Relaxed surfaces of Ag3AsS4 (Pmn21)

Miller indices refer to the conventional cell with roughly a = 7.8 Å, b = 7.0 Å, c = 6.6 Å. A slab's termination, or an adsorbate's site, needn't be the most stable one. Unless it was free, the lattice is the bulk crystal's, which may come from another functional.

A (110) slab (18 Ag, 6 As and 24 S atoms), relaxed in r2SCAN+rVV10:
48
Lattice="6.431 0 0 0 10.4317 0 0 0 29.0845" pbc="T T F"
S 2.844 10.264 7.18
S 5.848 7.386 7.762
Ag 0.613 9.525 7.854
Ag 3.513 8.135 8.297
S 5.707 1.158 8.549
S 2.831 3.139 8.528
As 3.521 1.096 8.822
Ag 0.516 3.147 9.388
S 2.266 6.565 9.729
As 0.091 6.853 9.761
S 5.506 4.946 10.194
Ag 0.422 0.258 10.614
S 2.91 0.349 10.823
Ag 2.96 4.216 10.761
S 5.908 8.372 11.222
Ag 3.361 8.252 11.277
Ag 6.093 3.859 12.377
S 5.928 1.403 12.733
Ag 3.476 2.049 12.689
S 2.284 4.257 13.097
Ag 0.224 7.741 13.54
S 2.735 7.788 13.725
S 5.546 5.6 14.206
As 3.372 5.763 14.282
As 0.156 0.98 14.802
S 2.33 1.143 14.879
S 5.951 9.386 15.359
Ag 3.439 9.433 15.545
S 5.5 2.486 15.987
Ag 0.261 4.694 16.396
S 2.712 5.34 16.352
Ag 2.877 2.884 16.707
Ag 0.145 8.923 17.807
S 2.693 8.802 17.863
Ag 6.175 2.527 18.323
S 6.126 6.394 18.262
Ag 3.638 6.485 18.471
S 2.291 1.796 18.89
As 3.307 10.322 19.323
S 5.482 0.178 19.356
Ag 3.732 3.596 19.697
As 0.306 5.647 20.263
S 2.492 5.585 20.536
S 6.046 3.604 20.557
Ag 0.298 9.04 20.787
Ag 3.829 7.65 21.231
S 2.632 9.789 21.323
S 6.059 6.911 21.904

A (110) slab (24 Ag, 8 As and 32 S atoms), relaxed in r2SCAN+rVV10:
64
Lattice="6.431 0 0 0 10.4317 0 0 0 34.2824" pbc="T T F"
S 2.856 10.214 7.205
S 5.872 7.38 7.736
Ag 0.602 9.538 7.864
Ag 3.536 8.086 8.32
S 2.827 3.097 8.527
S 5.705 1.138 8.586
As 3.518 1.056 8.843
Ag 0.519 3.133 9.392
As 0.098 6.844 9.738
S 2.271 6.542 9.756
S 5.49 4.942 10.138
Ag 0.408 0.236 10.662
S 2.902 0.314 10.844
Ag 2.967 4.162 10.758
S 5.901 8.339 11.217
Ag 3.353 8.221 11.32
Ag 6.134 3.895 12.305
Ag 3.482 1.978 12.724
S 5.957 1.46 12.758
S 2.301 4.205 13.088
Ag 0.306 7.62 13.474
S 2.789 7.754 13.789
S 5.568 5.529 14.207
As 3.397 5.7 14.277
As 0.177 0.951 14.813
S 2.363 1.011 14.877
S 5.949 9.331 15.218
Ag 3.479 9.267 15.795
S 5.585 2.288 16.226
Ag 0.364 4.451 16.307
S 2.754 5.261 16.331
Ag 2.927 2.761 16.615
Ag 6.142 8.766 17.667
S 5.969 6.265 17.951
Ag 3.579 7.076 17.976
S 2.37 9.239 18.056
Ag 0.263 2.26 18.488
S 2.733 2.196 19.064
S 5.579 0.083 19.405
As 3.393 0.144 19.47
As 0.181 5.826 20.005
S 2.353 5.998 20.075
S 6.005 3.772 20.493
Ag 3.521 3.906 20.808
S 5.517 7.321 21.194
S 2.742 10.066 21.525
Ag 0.267 9.549 21.558
Ag 2.918 7.632 21.977
Ag 0.137 3.305 22.963
S 2.685 3.188 23.065
S 6.118 0.78 23.439
Ag 6.183 7.365 23.525
Ag 3.624 0.859 23.621
S 2.274 6.584 24.144
As 3.314 4.682 24.545
S 5.487 4.984 24.526
Ag 3.735 8.394 24.89
As 0.303 0.039 25.44
S 2.489 10.389 25.696
S 6.042 8.43 25.756
Ag 0.32 3.44 25.963
Ag 3.818 1.988 26.418
S 2.656 4.146 26.546
S 6.072 1.312 27.077

A (101) slab (18 Ag, 6 As and 24 S atoms), relaxed in r2SCAN+rVV10 with the first 18 atoms held:
48
Lattice="7.064 0 0 0 10.0139 0 0 0 29.1887" pbc="T T F"
Ag 1.148 1.037 12.13
Ag 5.916 6.044 12.13
S 2.549 2.738 13.332
S 4.515 7.745 13.332
Ag 5.016 2.354 14.04
Ag 2.048 7.361 14.04
S 6.525 4.334 14.17
S 0.539 9.341 14.17
As 1.402 3.677 14.954
As 5.662 8.684 14.954
S 4.515 0.432 15.595
S 2.549 5.439 15.595
Ag 5.016 4.809 16.097
Ag 2.048 9.816 16.097
S 1.312 2.275 16.628
S 5.752 7.282 16.628
Ag 5.916 1.914 17.059
Ag 1.148 6.921 17.059
S 4.385 2.122 8.327
S 2.55 6.844 8.252
Ag 5.638 0.108 8.54
S 6.474 7.978 9.025
S 0.406 3.478 9.192
Ag 2.066 1.689 9.376
Ag 4.653 6.431 9.483
As 1.478 7.694 9.868
As 5.559 2.823 10.045
S 2.47 9.547 10.577
S 4.413 4.453 10.943
Ag 5.002 8.918 11.109
Ag 1.811 3.968 11.216
S 5.719 1.326 11.663
S 1.311 6.442 11.677
S 2.609 8.597 18.245
S 4.542 3.671 18.321
S 6.634 0.091 18.92
Ag 2.123 3.14 18.959
S 0.525 5.068 19.017
Ag 5.065 8.193 19.004
As 1.437 9.428 19.917
As 5.635 4.689 19.967
Ag 5.112 1.254 20.424
Ag 2.242 6.119 20.396
S 2.599 1.221 20.598
S 4.637 6.46 20.713
Ag 0.664 2.377 21.336
S 1.141 8.155 21.556
S 5.639 3.397 21.757

A (120) slab (24 Ag, 8 As and 32 S atoms), relaxed in r2SCAN+rVV10:
64
Lattice="6.431 0 0 0 16.8992 0 0 0 28.5258" pbc="T T F"
S 5.895 3.956 7.283
S 2.795 6.967 7.695
Ag 3.622 4.66 8.041
Ag 0.572 5.99 8.121
S 5.924 0.725 8.759
S 2.363 2.675 8.818
As 0.167 2.785 8.982
S 5.696 7.75 9.434
As 3.499 7.655 9.638
Ag 3.742 0.801 9.856
S 2.828 9.702 9.95
S 5.929 13.913 10.423
Ag 0.517 9.455 10.745
S 5.915 3.768 10.847
Ag 3.347 3.763 10.918
Ag 6.16 16.367 10.937
Ag 0.371 6.17 11.098
S 2.881 6.312 11.299
Ag 3.706 14.556 11.269
S 2.345 16.609 11.572
S 5.562 10.889 12.137
As 0.066 12.885 12.261
Ag 2.986 10.229 12.371
S 2.233 12.752 12.371
Ag 0.327 2.74 12.965
S 5.582 0.514 13.181
As 3.402 0.654 13.266
S 2.821 2.764 13.274
S 5.969 6.856 13.443
Ag 3.517 7.441 13.513
S 5.545 13.952 13.949
Ag 6.169 9.316 14.028
Ag 2.954 14.023 14.498
S 2.33 9.387 14.577
Ag 0.301 15.898 15.013
S 2.753 16.482 15.082
S 6.037 3.675 15.252
As 0.186 5.785 15.26
S 2.366 5.926 15.344
Ag 3.543 3.699 15.56
S 5.448 10.587 16.155
Ag 6.202 13.109 16.155
As 3.281 10.454 16.264
S 2.347 12.45 16.389
S 5.561 6.73 16.954
S 6.096 0.127 17.227
Ag 0.491 8.782 17.256
Ag 3.587 0.269 17.428
Ag 0.132 2.676 17.607
Ag 2.944 6.972 17.589
S 2.699 2.672 17.679
Ag 3.733 13.884 17.781
S 2.713 9.425 18.103
S 6.044 13.637 18.576
Ag 0.526 5.639 18.67
As 0.284 15.684 18.887
S 2.48 15.588 19.092
As 3.383 3.655 19.544
S 5.579 3.765 19.708
S 2.709 5.715 19.766
Ag 3.788 0.449 20.404
Ag 0.407 1.779 20.485
S 6.01 16.372 20.831
S 2.679 2.483 21.243

A (120) slab (36 Ag, 12 As and 48 S atoms), relaxed in r2SCAN+rVV10:
96
Lattice="6.431 0 0 0 16.8992 0 0 0 34.9431" pbc="T T F"
S 6.066 3.863 7.132
S 2.676 6.872 7.838
Ag 3.939 4.771 7.937
Ag 0.369 5.977 8.209
S 6.135 0.675 8.706
S 2.517 2.792 8.753
As 0.329 2.751 8.882
S 5.621 7.706 9.54
Ag 3.919 0.924 9.711
As 3.423 7.573 9.754
S 2.763 9.623 10.062
S 5.874 14.064 10.546
S 5.957 3.737 10.709
Ag 0.454 9.406 10.84
Ag 3.386 3.783 10.933
Ag 6.347 16.505 10.98
Ag 0.343 6.126 11.224
S 2.86 6.261 11.448
Ag 3.574 14.399 11.388
S 2.515 16.658 11.382
S 5.405 10.963 11.983
As 0 12.894 12.287
S 2.164 12.602 12.36
Ag 2.914 10.036 12.496
Ag 0.415 2.791 12.827
As 3.455 0.642 13.16
S 5.633 0.574 13.188
S 2.87 2.749 13.277
S 5.988 6.924 13.548
Ag 3.495 7.385 13.711
Ag 6.027 9.41 13.836
S 5.6 13.709 14.152
Ag 3.008 13.932 14.359
S 2.23 9.385 14.725
Ag 0.432 15.726 14.706
S 2.784 16.421 14.924
S 5.983 3.737 15.071
As 0.192 5.813 15.363
S 2.376 5.842 15.493
Ag 3.529 3.486 15.713
S 5.501 10.363 16.16
Ag 0.189 12.658 16.223
As 3.326 10.462 16.304
S 2.681 12.561 16.508
S 5.933 16.887 16.82
Ag 3.517 0.689 17.116
S 5.576 6.622 17.119
Ag 6.109 2.458 17.229
Ag 2.894 6.934 17.714
S 2.36 2.771 17.824
Ag 0.301 8.704 17.827
S 2.717 9.404 18.123
S 5.896 13.73 18.436
As 0.11 15.83 18.639
Ag 3.404 13.634 18.72
S 2.286 15.928 18.783
Ag 0.314 5.907 19.23
S 5.592 3.551 19.45
As 3.408 3.579 19.58
S 2.767 5.655 19.872
S 5.999 9.87 20.019
S 5.445 0.007 20.218
Ag 3.647 10.566 20.238
Ag 6.223 12.36 20.584
S 2.384 12.583 20.791
Ag 2.811 16.882 21.107
Ag 0.28 2.007 21.232
S 2.773 2.468 21.395
S 6.086 6.643 21.667
As 0.24 8.75 21.783
S 2.418 8.818 21.756
Ag 3.631 6.602 22.116
Ag 6.13 16.256 22.447
S 5.379 13.69 22.583
As 3.216 13.397 22.656
S 2.19 15.329 22.96
S 6.076 3.131 23.495
S 5.731 9.634 23.562
Ag 0.358 11.893 23.556
Ag 3.559 3.266 23.719
Ag 0.171 5.61 24.011
Ag 3.131 9.786 23.963
Ag 3.67 16.885 24.104
S 2.741 5.655 24.234
S 2.659 12.228 24.397
S 5.979 16.669 24.881
As 0.208 1.82 25.189
Ag 0.703 8.469 25.232
S 2.405 1.686 25.403
As 3.544 6.641 26.061
S 5.733 6.6 26.191
S 2.92 8.717 26.237
Ag 3.584 3.415 26.734
Ag 0.724 4.621 27.007
S 5.891 2.52 27.105
S 2.85 5.53 27.811

A (011) slab (18 Ag, 6 As and 24 S atoms), relaxed in r2SCAN+rVV10 with the first 19 atoms held:
48
Lattice="7.676 0 0 0 9.5529 0 0 0 28.6665" pbc="T T F"
S 0 7.246 11.725
Ag 2.237 3.958 11.955
Ag 5.439 3.958 11.955
S 2.076 1.603 13.032
S 5.6 1.603 13.032
Ag 3.838 6.372 13.27
As 0 6.5 13.788
Ag 0 0.681 14.102
S 1.762 5.221 14.087
S 5.914 5.221 14.087
As 3.838 1.185 14.278
S 3.838 8.614 14.828
S 0 8.037 15.342
S 3.838 2.589 15.954
Ag 1.601 3.928 16.331
Ag 6.075 3.928 16.331
S 0 2.023 16.48
Ag 2.237 8.287 16.711
Ag 5.439 8.287 16.711
S 5.602 6.653 8.233
S 1.969 6.545 8.282
As 0.166 2.364 8.834
Ag 0.251 8.349 8.832
S 6.247 0.764 9.048
S 1.827 0.879 9.206
Ag 4.066 1.852 9.239
As 3.821 6.411 9.446
Ag 7.48 5.628 9.586
S 3.833 4.239 10.124
S 0.013 3.459 10.823
S 3.85 7.777 11.174
Ag 6.056 9.229 11.384
Ag 1.616 9.183 11.466
S 1.924 5.937 17.77
S 5.491 5.881 17.791
Ag 3.827 1.844 18.404
As 0.057 1.324 18.545
S 1.878 0.089 18.774
S 5.83 0.166 18.763
As 3.685 5.676 19.054
Ag 7.584 5.46 19.287
S 0.311 2.798 20.102
S 3.443 3.754 20.062
Ag 5.745 3.415 20.25
Ag 1.289 7.924 20.428
Ag 6.222 7.946 20.39
S 3.756 7.246 20.57
S 7.559 6.424 21.612

A (011) slab (18 Ag, 6 As and 24 S atoms), relaxed in r2SCAN+rVV10 with the first 19 atoms held:
48
Lattice="7.676 0 0 0 9.5529 0 0 0 28.6665" pbc="T T F"
S 0 7.246 11.725
Ag 2.237 3.958 11.955
Ag 5.439 3.958 11.955
S 2.076 1.603 13.032
S 5.6 1.603 13.032
Ag 3.838 6.372 13.27
As 0 6.5 13.788
Ag 0 0.681 14.102
S 1.762 5.221 14.087
S 5.914 5.221 14.087
As 3.838 1.185 14.278
S 3.838 8.614 14.828
S 0 8.037 15.342
S 3.838 2.589 15.954
Ag 1.601 3.928 16.331
Ag 6.075 3.928 16.331
S 0 2.023 16.48
Ag 2.237 8.287 16.711
Ag 5.439 8.287 16.711
S 2.024 6.46 8.245
S 5.604 6.644 8.202
As 0.375 2.371 8.841
Ag 0.622 8.397 8.812
S 6.516 0.705 8.96
Ag 4.338 1.706 9.345
S 2.039 0.948 9.388
As 3.876 6.349 9.433
Ag 7.517 5.722 9.527
S 3.837 4.188 10.104
S 0.025 3.53 10.761
S 3.881 7.736 11.157
Ag 5.989 9.282 11.297
Ag 1.636 9.13 11.554
S 1.929 5.938 17.77
S 5.491 5.881 17.791
Ag 3.826 1.85 18.405
As 0.056 1.321 18.543
S 1.88 0.089 18.775
S 5.829 0.163 18.765
As 3.687 5.679 19.053
Ag 7.586 5.433 19.27
S 0.307 2.793 20.104
S 3.44 3.761 20.068
Ag 5.739 3.404 20.25
Ag 1.291 7.918 20.422
Ag 6.228 7.938 20.385
S 3.759 7.27 20.556
S 7.566 6.416 21.597

A (010) slab (12 Ag, 4 As and 16 S atoms), relaxed in r2SCAN+rVV10:
32
Lattice="6.431 0 0 0 7.676 0 0 0 26.5624" pbc="T T F"
S 5.988 2.061 7.132
S 5.988 5.615 7.132
Ag 3.792 1.71 8.154
Ag 3.792 5.966 8.154
As 0.164 3.838 8.252
S 2.356 3.838 8.326
Ag 6.19 0 8.615
S 2.377 0 9.251
S 5.628 3.838 10.249
Ag 2.965 3.838 10.789
S 5.584 0 11.1
As 3.399 0 11.203
Ag 0.34 2.246 11.783
Ag 0.34 5.43 11.783
S 2.767 1.79 12.299
S 2.767 5.886 12.299
S 5.982 2.048 14.263
S 5.982 5.628 14.263
Ag 3.556 1.592 14.78
Ag 3.556 6.084 14.78
As 0.183 3.838 15.359
S 2.368 3.838 15.463
Ag 6.181 0 15.773
S 2.412 0 16.313
S 5.592 3.838 17.311
Ag 2.974 3.838 17.948
S 5.572 0 18.236
As 3.379 0 18.311
Ag 0.577 2.128 18.408
Ag 0.577 5.548 18.408
S 2.772 1.777 19.431
S 2.772 5.899 19.431

A (001) slab (12 Ag, 4 As and 16 S atoms), relaxed in r2SCAN+rVV10 with the first 12 atoms held:
32
Lattice="7.064 0 0 0 7.676 0 0 0 27.2535" pbc="T T F"
Ag 1.148 3.838 10.969
As 1.402 0 11.439
Ag 5.016 1.601 11.588
Ag 5.016 6.075 11.588
S 1.312 0 13.622
S 0.539 3.838 13.631
S 4.515 2.076 14.014
S 4.515 5.6 14.014
Ag 5.916 0 14.184
As 5.662 3.838 14.654
Ag 2.048 2.237 14.803
Ag 2.048 5.439 14.803
S 0.524 3.838 7.205
S 4.486 2.132 7.377
S 4.486 5.544 7.377
Ag 5.255 0 8.206
As 5.603 3.838 8.181
Ag 2.141 2.414 8.411
Ag 2.141 5.261 8.411
S 6.521 0 10.415
S 5.724 3.838 10.376
S 2.559 1.749 10.786
S 2.559 5.927 10.786
S 6.667 0 16.689
S 5.735 3.838 16.844
Ag 1.11 3.838 17.225
S 2.46 1.786 17.328
S 2.46 5.889 17.328
Ag 4.831 1.436 17.361
Ag 4.831 6.24 17.361
As 1.316 0 18.088
S 0.903 0 20.083

A (122) slab (30 Ag, 10 As and 40 S atoms), relaxed in r2SCAN+rVV10 with the first 35 atoms held:
80
Lattice="9.5529 0 0 4.3294 16.0716 0 0 0 27.9082" pbc="T T F"
S 5.845 8.656 11.623
As 12.697 12.636 11.743
Ag 9.954 6.833 12.094
S 8.662 14.677 12.174
S 7.95 2.583 12.303
Ag 5.595 6.114 12.269
S 5.268 12.474 12.268
As 3.053 0.376 12.41
Ag 8.872 0.283 12.709
S 2.306 8.319 12.71
Ag 9.954 9.893 13.041
Ag 3.181 4.195 13.05
S 4.332 1.97 13.217
S 7.95 5.948 13.345
S 11.294 12.141 13.343
Ag 5.595 10.387 13.593
S 5.845 15.988 13.894
As 8.368 3.897 14.014
S 4.332 5.937 14.445
Ag 9.954 14.166 14.365
S 10.492 3.734 14.539
Ag 5.595 13.446 14.54
S 7.95 9.915 14.574
As 3.053 7.708 14.681
Ag 8.872 7.615 14.981
S 11.859 15.651 14.982
Ag 5.625 1.153 15.313
Ag 3.181 11.528 15.322
S 4.332 9.303 15.488
S 6.964 3.401 15.614
S 7.95 13.281 15.616
Ag 1.266 1.648 15.864
S 11.069 7.248 16.166
As 8.368 11.229 16.285
Ag 5.625 5.426 16.636
S 10.025 13.906 7.815
Ag 4.971 7.951 8.127
As 8.107 14.927 8.138
S 6.753 9.569 8.18
S 2.804 7.028 8.503
S 6.602 13.429 8.545
As 3.196 4.896 9.186
Ag 4.898 10.732 9.205
Ag 9.926 11.87 9.205
S 5.327 5.083 9.932
S 8.77 7.241 9.868
Ag 5.203 14.871 10.044
S 12.313 11.235 10.113
Ag 10.005 14.714 10.125
As 7.517 8.887 10.152
S 2.229 0.93 10.483
Ag 3.616 8.134 10.574
S 8.689 10.635 10.933
Ag 7.427 12.773 10.917
S 1.88 4.926 11.036
S 12.421 14.716 10.979
Ag 10.262 2.773 11.335
Ag 5.561 3.289 11.506
S 3.727 1.924 16.704
S 4.302 13.267 16.772
Ag 1.654 4.845 16.939
S 10.391 10.677 16.898
Ag 9.188 14.902 17.013
As 12.737 15.135 16.965
S 7.547 6.846 17.095
Ag 8.568 2.738 17.383
S 3.883 3.809 17.432
Ag 5.679 8.508 17.544
S 0.174 0.564 17.78
S 6.878 10.992 17.848
Ag 10.879 12.706 17.96
S 11.153 15.011 18.517
Ag 11.382 8.028 18.604
S 9.686 4.366 18.861
Ag 8.108 9.295 18.976
As 8.25 5.976 19.08
S 3.925 8.969 19.232
Ag 5.04 6.965 19.739
S 9.4 7.609 20.034
S 6.579 5.212 20.185

A (122) slab (30 Ag, 10 As and 40 S atoms), relaxed in r2SCAN+rVV10 with the first 35 atoms held:
80
Lattice="9.5529 0 0 4.3294 16.0716 0 0 0 27.9082" pbc="T T F"
S 5.845 8.656 11.623
As 12.697 12.636 11.743
Ag 9.954 6.833 12.094
S 8.662 14.677 12.174
S 7.95 2.583 12.303
Ag 5.595 6.114 12.269
S 5.268 12.474 12.268
As 3.053 0.376 12.41
Ag 8.872 0.283 12.709
S 2.306 8.319 12.71
Ag 9.954 9.893 13.041
Ag 3.181 4.195 13.05
S 4.332 1.97 13.217
S 7.95 5.948 13.345
S 11.294 12.141 13.343
Ag 5.595 10.387 13.593
S 5.845 15.988 13.894
As 8.368 3.897 14.014
S 4.332 5.937 14.445
Ag 9.954 14.166 14.365
S 10.492 3.734 14.539
Ag 5.595 13.446 14.54
S 7.95 9.915 14.574
As 3.053 7.708 14.681
Ag 8.872 7.615 14.981
S 11.859 15.651 14.982
Ag 5.625 1.153 15.313
Ag 3.181 11.528 15.322
S 4.332 9.303 15.488
S 6.964 3.401 15.614
S 7.95 13.281 15.616
Ag 1.266 1.648 15.864
S 11.069 7.248 16.166
As 8.368 11.229 16.285
Ag 5.625 5.426 16.636
S 10.024 13.902 7.813
Ag 4.972 7.963 8.129
As 8.109 14.926 8.139
S 6.76 9.573 8.178
S 2.799 7.057 8.516
S 6.599 13.432 8.544
As 3.194 4.925 9.195
Ag 4.912 10.759 9.192
Ag 9.925 11.867 9.205
S 5.325 5.094 9.935
S 8.771 7.245 9.867
Ag 5.203 14.876 10.046
S 12.319 11.235 10.106
Ag 10.003 14.711 10.124
As 7.518 8.891 10.154
S 2.229 0.932 10.482
Ag 3.598 8.232 10.557
S 8.689 10.638 10.935
Ag 7.424 12.776 10.916
S 1.874 4.93 11.041
S 12.419 14.715 10.977
Ag 10.263 2.77 11.336
Ag 5.557 3.292 11.504
S 3.721 1.898 16.72
S 4.302 13.271 16.772
Ag 1.65 4.832 16.931
S 10.394 10.681 16.894
Ag 9.178 14.917 17.012
As 12.734 15.137 16.964
S 7.549 6.855 17.096
Ag 8.571 2.751 17.382
S 3.88 3.789 17.447
Ag 5.667 8.512 17.543
S 0.168 0.569 17.78
S 6.88 10.996 17.847
Ag 10.869 12.712 17.957
S 11.149 15.014 18.515
Ag 11.38 8.038 18.607
S 9.682 4.375 18.867
Ag 8.103 9.307 18.994
As 8.248 5.99 19.073
S 3.919 8.996 19.234
Ag 5.043 7.001 19.759
S 9.397 7.615 20.042
S 6.564 5.229 20.167

A (113) slab (36 Ag, 12 As and 48 S atoms), relaxed in r2SCAN+rVV10 with the first 35 atoms held:
96
Lattice="10.4317 0 0 3.9188 16.8678 0 0 0 26.047" pbc="T T F"
Ag 7.349 6.563 10.92
S 12.821 12.337 11.164
Ag 10.345 12.749 11.178
Ag 4.178 14.215 11.243
As 3.834 5.162 11.337
S 8.679 10.861 11.349
S 4.354 3.034 11.522
S 0.365 1.287 11.828
Ag 6.83 2.753 11.822
Ag 10.641 3.763 12.075
S 12.026 8.987 12.131
S 4.982 10.131 12.073
Ag 6.534 12.21 12.069
As 2.909 10.697 12.532
S 7.409 0.435 12.594
S 7.631 16.274 12.594
Ag 2.565 1.758 12.902
S 8.038 7.531 13.145
Ag 5.561 7.943 13.16
Ag 9.826 9.41 13.224
As 9.483 0.357 13.318
S 3.895 6.056 13.33
S 13.921 15.097 13.503
S 9.932 13.349 13.81
Ag 5.965 14.815 13.804
S 7.243 4.182 14.112
S 10.63 5.326 14.055
Ag 1.751 7.405 14.051
Ag 9.776 15.825 14.057
As 8.557 5.892 14.514
S 2.848 11.469 14.576
S 6.545 12.497 14.576
Ag 12.132 13.82 14.884
S 3.254 2.726 15.127
Ag 5.042 4.604 15.206
S 3.598 3.221 6.893
S 7.36 4.756 7.12
S 3.546 12.642 7.267
S 10.339 2.8 7.839
As 12.652 14.264 7.772
S 9.975 10.898 7.853
Ag 4.91 4.823 8.049
S 2.913 9.014 8.005
Ag 8.288 6.667 8.14
S 6.977 1.632 8.416
Ag 10.2 13.222 8.446
As 8.306 3.34 8.546
Ag 2.091 4.035 8.516
S 6.707 9.695 8.491
Ag 12.441 11.196 8.645
Ag 5.462 11.821 8.571
S 3.076 0.11 9.028
Ag 4.507 2.182 9.023
Ag 0.662 0.856 9.202
S 13.532 15.512 9.322
As 8.696 9.939 9.367
Ag 12.114 7.745 9.652
S 9.494 7.92 9.736
Ag 4.433 9.257 9.822
S 5.077 6.367 9.956
Ag 7.675 0.008 10.138
S 9.762 14.996 10.075
S 6.385 13.736 10.161
As 7.638 15.536 10.499
S 8.463 4.2 10.577
S 1.743 5.32 10.574
S 9.629 1.257 15.307
As 8.642 12.432 15.341
S 9.227 10.302 15.51
Ag 0.804 3.288 15.634
S 4.881 8.542 15.716
Ag 11.806 9.851 15.836
Ag 7.251 8.95 15.97
Ag 5.076 11.005 15.978
S 6.592 16.164 16.003
S 5.875 0.574 16.107
Ag 7.453 2.573 16.054
Ag 4.192 16.122 16.526
As 3.772 1.117 16.583
S 8.536 6.69 16.551
S 1.799 7.523 16.618
Ag 10.324 15.141 16.874
S 12.777 14.67 17.205
Ag 10.833 5.626 17.31
S 8.724 13.279 17.317
Ag 6.199 14.166 17.4
S 4.503 5.559 17.532
Ag 6.875 4.996 17.571
As 3.884 7.736 17.55
Ag 2.603 4.017 17.878
S 11.938 11.183 18.008
S 10.366 3.377 18.143
S 4.934 12.257 18.168
S 8.305 3.156 18.337
As 13.251 12.779 18.351
S 3.443 1.75 18.57

A (113) slab (36 Ag, 12 As and 48 S atoms), relaxed in r2SCAN+rVV10 with the first 35 atoms held:
96
Lattice="10.4317 0 0 3.9188 16.8678 0 0 0 26.047" pbc="T T F"
Ag 7.349 6.563 10.92
S 12.821 12.337 11.164
Ag 10.345 12.749 11.178
Ag 4.178 14.215 11.243
As 3.834 5.162 11.337
S 8.679 10.861 11.349
S 4.354 3.034 11.522
S 0.365 1.287 11.828
Ag 6.83 2.753 11.822
Ag 10.641 3.763 12.075
S 12.026 8.987 12.131
S 4.982 10.131 12.073
Ag 6.534 12.21 12.069
As 2.909 10.697 12.532
S 7.409 0.435 12.594
S 7.631 16.274 12.594
Ag 2.565 1.758 12.902
S 8.038 7.531 13.145
Ag 5.561 7.943 13.16
Ag 9.826 9.41 13.224
As 9.483 0.357 13.318
S 3.895 6.056 13.33
S 13.921 15.097 13.503
S 9.932 13.349 13.81
Ag 5.965 14.815 13.804
S 7.243 4.182 14.112
S 10.63 5.326 14.055
Ag 1.751 7.405 14.051
Ag 9.776 15.825 14.057
As 8.557 5.892 14.514
S 2.848 11.469 14.576
S 6.545 12.497 14.576
Ag 12.132 13.82 14.884
S 3.254 2.726 15.127
Ag 5.042 4.604 15.206
S 3.605 3.2 6.901
S 7.368 4.76 7.115
S 3.54 12.628 7.298
S 10.338 2.799 7.832
As 12.669 14.275 7.774
S 9.97 10.896 7.852
Ag 4.914 4.817 8.047
S 2.923 9.004 8.003
Ag 8.301 6.666 8.141
S 6.979 1.632 8.404
Ag 10.239 13.222 8.445
As 8.309 3.343 8.541
Ag 2.093 4.018 8.522
S 6.711 9.687 8.486
Ag 5.461 11.807 8.598
Ag 12.43 11.17 8.673
S 3.08 0.107 9.026
Ag 4.518 2.177 9.032
Ag 0.674 0.868 9.204
S 13.536 15.527 9.33
As 8.696 9.94 9.367
Ag 12.112 7.756 9.657
S 9.494 7.92 9.745
Ag 4.439 9.239 9.826
S 5.079 6.36 9.953
Ag 7.663 0.014 10.135
S 9.766 14.993 10.077
S 6.383 13.74 10.161
As 7.643 15.534 10.501
S 8.462 4.198 10.574
S 1.744 5.319 10.57
S 9.631 1.252 15.307
As 8.637 12.437 15.339
S 9.234 10.31 15.51
Ag 0.806 3.279 15.587
S 4.895 8.537 15.713
Ag 11.812 9.903 15.898
Ag 7.441 2.552 16.043
Ag 7.254 8.977 15.976
Ag 5.045 11.008 16.001
S 6.575 16.172 16.004
S 5.866 0.564 16.109
S 8.535 6.691 16.55
As 3.769 1.116 16.585
S 1.803 7.543 16.61
Ag 4.188 16.107 16.551
Ag 10.335 15.132 16.888
S 12.77 14.665 17.195
Ag 10.85 5.64 17.29
S 8.703 13.293 17.313
Ag 6.185 14.168 17.394
S 4.491 5.557 17.525
As 3.884 7.743 17.545
Ag 6.865 5.005 17.56
Ag 2.595 4.011 17.892
S 10.362 3.389 18.093
S 11.92 11.225 18.066
S 4.924 12.261 18.166
S 8.308 3.174 18.318
As 13.24 12.82 18.471
S 3.449 1.754 18.572

A (012) slab (24 Ag, 8 As and 32 S atoms), relaxed in r2SCAN+rVV10 with the first 23 atoms held:
64
Lattice="7.676 0 0 0 15.5229 0 0 0 26.1063" pbc="T T F"
S 0 14.349 10.914
Ag 0 7.371 11.166
Ag 1.601 0.685 11.356
Ag 6.075 0.685 11.356
S 3.838 5.606 11.361
As 3.838 7.796 11.488
S 0 4.899 11.673
Ag 3.838 13.043 12.117
S 1.762 11.697 12.542
S 5.914 11.697 12.542
As 0 13.006 12.65
Ag 2.237 4.718 13.053
Ag 5.439 4.718 13.053
S 2.076 2.146 13.357
S 5.6 2.146 13.357
S 3.838 8.619 13.513
S 0 7.919 13.841
Ag 0 0.942 14.092
Ag 1.601 9.779 14.282
Ag 6.075 9.779 14.282
S 3.838 14.7 14.288
As 3.838 1.367 14.415
S 0 13.993 14.6
S 3.882 5.487 7.135
S 2.112 14.245 7.465
S 5.629 14.432 7.563
S 0.057 5.617 8.202
S 0.035 10.761 8.276
Ag 1.662 0.851 8.41
Ag 7.63 13.213 8.408
Ag 2.414 6.642 8.592
Ag 5.356 6.659 8.58
As 3.921 13.848 8.689
Ag 4.117 3.781 8.842
S 3.869 11.708 9.213
S 6.15 2.504 9.394
S 1.942 2.823 9.698
As 0.039 3.982 9.685
Ag 1.482 11.131 10.125
Ag 6.234 11.102 10.119
S 2.076 8.449 10.304
S 5.609 8.453 10.313
S 3.847 15.046 10.582
S 1.912 5.426 15.442
S 5.84 5.477 15.471
As 0.066 6.636 15.603
Ag 3.805 7.25 15.67
Ag 5.485 13.812 16.033
Ag 2.191 13.897 16.045
S 5.432 11.233 16.238
S 2.013 11.325 16.21
Ag 1.451 3.233 16.388
Ag 6.244 3.263 16.374
S 3.851 2.199 16.471
S 7.667 1.345 16.706
Ag 7.592 10.153 16.812
S 0.306 7.62 17.533
As 3.678 10.822 17.643
Ag 5.718 8.14 17.742
Ag 3.868 0.019 17.829
S 3.44 8.6 17.775
S 1.741 14.435 18.45
S 5.971 14.394 18.43
As 7.675 0.291 18.733
